Relaxed structures: P-3m1 MgBr2(0001) on R3m ZrCl2(0001)

7 cells of MgBr2(0001) on 9 of ZrCl2(0001), with [1-540] along [1-210]; the film is strained by +0.5% and +0.5% in the plane and +0.2% along its normal. The learned potential PET-MAD placed the film on the substrate, for up to three pairs of terminations. DFT then relaxed up to 6 Å on each side of the interface, with the rest of the substrate held and the rest of the film rigid, and the same atoms of each slab alone.

The interface (42 Br, 72 Cl, 21 Mg and 36 Zr atoms), relaxed in r2SCAN+rVV10:
171
Lattice="10.1667 0 0 -5.0833 8.8046 0 0 0 56" pbc="T T F"
Cl 1.695 0.977 7.207
Cl 5.084 0.977 7.207
Cl 8.473 0.977 7.207
Cl 0 3.912 7.207
Cl 3.389 3.912 7.207
Cl 6.778 3.912 7.207
Cl -1.694 6.847 7.207
Cl 1.695 6.847 7.207
Cl 5.084 6.847 7.207
Zr -0.001 0 8.924
Zr 3.388 0 8.924
Zr 6.777 0 8.924
Zr -1.695 2.935 8.924
Zr 1.694 2.935 8.924
Zr 5.083 2.935 8.924
Zr -3.389 5.87 8.924
Zr -0.001 5.87 8.924
Zr 3.388 5.87 8.924
Cl 1.695 0.978 10.638
Cl 5.084 0.978 10.638
Cl 8.472 0.978 10.638
Cl 0 3.913 10.638
Cl 3.389 3.913 10.638
Cl 6.778 3.913 10.638
Cl -1.694 6.847 10.638
Cl 1.695 6.847 10.638
Cl 5.084 6.847 10.638
Cl 0 0 13.661
Cl 3.389 0 13.661
Cl 6.778 0 13.661
Cl -1.694 2.935 13.661
Cl 1.694 2.935 13.661
Cl 5.083 2.935 13.661
Cl -3.389 5.87 13.661
Cl 0 5.87 13.661
Cl 3.389 5.87 13.661
Zr 0 1.957 15.375
Zr 3.389 1.957 15.375
Zr 6.778 1.957 15.375
Zr -1.694 4.891 15.375
Zr 1.694 4.891 15.375
Zr 5.083 4.891 15.375
Zr -3.389 7.826 15.375
Zr 0 7.826 15.375
Zr 3.389 7.826 15.375
Cl 0 0 17.09
Cl 3.389 0 17.09
Cl 6.778 0 17.09
Cl -1.694 2.935 17.09
Cl 1.694 2.935 17.09
Cl 5.083 2.935 17.09
Cl -3.389 5.87 17.09
Cl 0 5.87 17.09
Cl 3.389 5.87 17.09
Cl 0 1.957 20.136
Cl 3.389 1.957 20.136
Cl 6.778 1.957 20.136
Cl -1.694 4.891 20.136
Cl 1.694 4.891 20.136
Cl 5.083 4.891 20.136
Cl -3.389 7.826 20.136
Cl 0 7.826 20.136
Cl 3.389 7.826 20.136
Zr 1.694 0.978 21.849
Zr 5.083 0.978 21.849
Zr 8.472 0.978 21.849
Zr 0 3.913 21.849
Zr 3.389 3.913 21.849
Zr 6.778 3.913 21.849
Zr -1.694 6.848 21.849
Zr 1.694 6.848 21.849
Zr 5.083 6.848 21.849
Cl 0 1.957 23.564
Cl 3.389 1.957 23.564
Cl 6.778 1.957 23.564
Cl -1.694 4.891 23.564
Cl 1.694 4.891 23.564
Cl 5.083 4.891 23.564
Cl -3.389 7.826 23.564
Cl 0 7.826 23.564
Cl 3.389 7.826 23.564
Cl 1.702 0.981 26.596
Cl 5.084 0.986 26.592
Cl 8.481 0.983 26.588
Cl 0.005 3.915 26.596
Cl 3.391 3.912 26.596
Cl 6.783 3.917 26.597
Cl 1.695 6.848 26.588
Cl 5.09 6.846 26.592
Cl -1.693 6.851 26.597
Zr 3.395 0.004 28.309
Zr 6.783 0.005 28.293
Zr -1.688 2.937 28.306
Zr 1.698 2.936 28.312
Zr 5.088 2.941 28.309
Zr -3.384 5.871 28.311
Zr 0.001 5.872 28.306
Zr 3.39 5.87 28.301
Zr -5.076 8.803 28.302
Cl 1.699 0.975 30.028
Cl 5.098 0.987 30.014
Cl 8.482 0.972 30.001
Cl 0.004 3.916 30.028
Cl 3.388 3.918 30.028
Cl 6.788 3.913 30.028
Cl 5.078 6.843 30.015
Cl -1.691 6.856 30.028
Cl 1.693 6.859 30.001
Br 4.351 0.148 33.405
Br 7.977 1.421 33.42
Br 1.455 2.678 33.393
Br 5.081 3.929 33.392
Br -1.45 5.186 33.387
Br 2.193 6.445 33.422
Br -4.355 7.72 33.401
Mg 2.177 0.58 34.894
Mg 5.804 1.836 34.899
Mg -0.726 3.099 34.892
Mg 2.909 4.349 34.897
Mg 6.537 5.61 34.881
Mg -0.002 6.863 34.896
Mg 3.634 8.129 34.91
Br 0.003 1.005 36.395
Br 3.629 2.254 36.391
Br 7.26 3.52 36.386
Br 0.725 4.768 36.39
Br 4.366 6.026 36.391
Br -2.18 7.281 36.386
Br 1.448 8.542 36.396
Br 4.361 0.164 39.707
Br 7.992 1.421 39.707
Br 1.457 2.679 39.707
Br 5.088 3.937 39.707
Br -1.448 5.195 39.707
Br 2.183 6.453 39.707
Br -4.353 7.71 39.707
Mg 2.183 0.583 41.199
Mg 5.814 1.841 41.199
Mg -0.722 3.099 41.199
Mg 2.909 4.357 41.199
Mg 6.54 5.615 41.199
Mg 0.004 6.872 41.199
Mg 3.635 8.13 41.199
Br 0.004 1.002 42.691
Br 3.635 2.26 42.691
Br 7.266 3.518 42.691
Br 0.73 4.776 42.691
Br 4.361 6.033 42.691
Br -2.175 7.291 42.691
Br 1.456 8.549 42.691
Br 4.365 0.166 45.925
Br 7.996 1.423 45.925
Br 1.46 2.681 45.925
Br 5.091 3.939 45.925
Br -1.444 5.197 45.925
Br 2.187 6.455 45.925
Br -4.349 7.712 45.925
Mg 2.184 0.587 47.414
Mg 5.815 1.845 47.414
Mg -0.72 3.102 47.414
Mg 2.911 4.36 47.414
Mg 6.542 5.618 47.414
Mg 0.006 6.876 47.414
Mg 3.637 8.133 47.414
Br 0.006 1.004 48.912
Br 3.637 2.262 48.912
Br 7.268 3.52 48.912
Br 0.733 4.778 48.912
Br 4.364 6.035 48.912
Br -2.172 7.293 48.912
Br 1.459 8.551 48.912

The strained slab of P-3m1 MgBr2(0001) alone (42 Br and 21 Mg atoms), relaxed in r2SCAN+rVV10:
63
Lattice="10.1667 0 0 -5.0833 8.8046 0 0 0 28.8" pbc="T T F"
Br 4.365 0.157 6.693
Br 7.997 1.417 6.693
Br 1.462 2.674 6.695
Br 5.092 3.932 6.693
Br -1.446 5.191 6.694
Br 2.187 6.447 6.694
Br -4.349 7.706 6.692
Mg 2.186 0.58 8.191
Mg 5.816 1.838 8.19
Mg -0.719 3.097 8.191
Mg 2.913 4.355 8.192
Mg 6.542 5.613 8.191
Mg 0.007 6.87 8.191
Mg 3.638 8.128 8.191
Br 0.009 0.998 9.681
Br 3.639 2.255 9.681
Br 7.27 3.513 9.679
Br 0.736 4.771 9.681
Br 4.365 6.03 9.682
Br -2.169 7.286 9.681
Br 1.461 8.544 9.681
Br 4.362 0.161 12.902
Br 7.993 1.419 12.902
Br 1.458 2.677 12.902
Br 5.089 3.935 12.902
Br -1.447 5.193 12.902
Br 2.184 6.45 12.902
Br -4.352 7.708 12.902
Mg 2.184 0.581 14.394
Mg 5.815 1.839 14.394
Mg -0.721 3.097 14.394
Mg 2.91 4.355 14.394
Mg 6.541 5.612 14.394
Mg 0.005 6.87 14.394
Mg 3.636 8.128 14.394
Br 0.004 1 15.887
Br 3.635 2.258 15.887
Br 7.266 3.516 15.887
Br 0.731 4.774 15.887
Br 4.362 6.031 15.887
Br -2.174 7.289 15.887
Br 1.457 8.547 15.887
Br 4.366 0.164 19.12
Br 7.997 1.421 19.12
Br 1.461 2.679 19.12
Br 5.092 3.937 19.12
Br -1.444 5.195 19.12
Br 2.187 6.452 19.12
Br -4.348 7.71 19.12
Mg 2.185 0.585 20.609
Mg 5.816 1.842 20.609
Mg -0.719 3.1 20.609
Mg 2.912 4.358 20.609
Mg 6.543 5.616 20.609
Mg 0.007 6.874 20.609
Mg 3.638 8.131 20.609
Br 0.007 1.002 22.108
Br 3.638 2.26 22.108
Br 7.269 3.518 22.108
Br 0.734 4.776 22.108
Br 4.365 6.033 22.108
Br -2.171 7.291 22.108
Br 1.46 8.549 22.108
